Relaxed crystal structures

Cd3MnTe4 (Pmm2), relaxed in HSE06:
{"group": "Pmm2", "cell": {"a": 4.622, "b": 9.219, "c": 6.499}, "sites": [["Cd", "1a", 0, 0, 0], ["Cd", "2h", 0.5, 0.2531, 0.4988], ["Mn", "1b", 0, 0.5, 0.9972], ["Te", "1c", 0.5, 0, 0.7463], ["Te", "1d", 0.5, 0.5, 0.7616], ["Te", "2g", 0, 0.2558, 0.2441]]}

GdBiTe (P4/nmm), relaxed in r2SCAN:
{"group": "P4/nmm", "origin": 2, "cell": {"a": 4.397, "c": 9.437}, "sites": [["Gd", "2c", 0.25, 0.25, 0.2858], ["Bi", "2a", 0.75, 0.25, 0], ["Te", "2c", 0.25, 0.25, 0.6257]]}
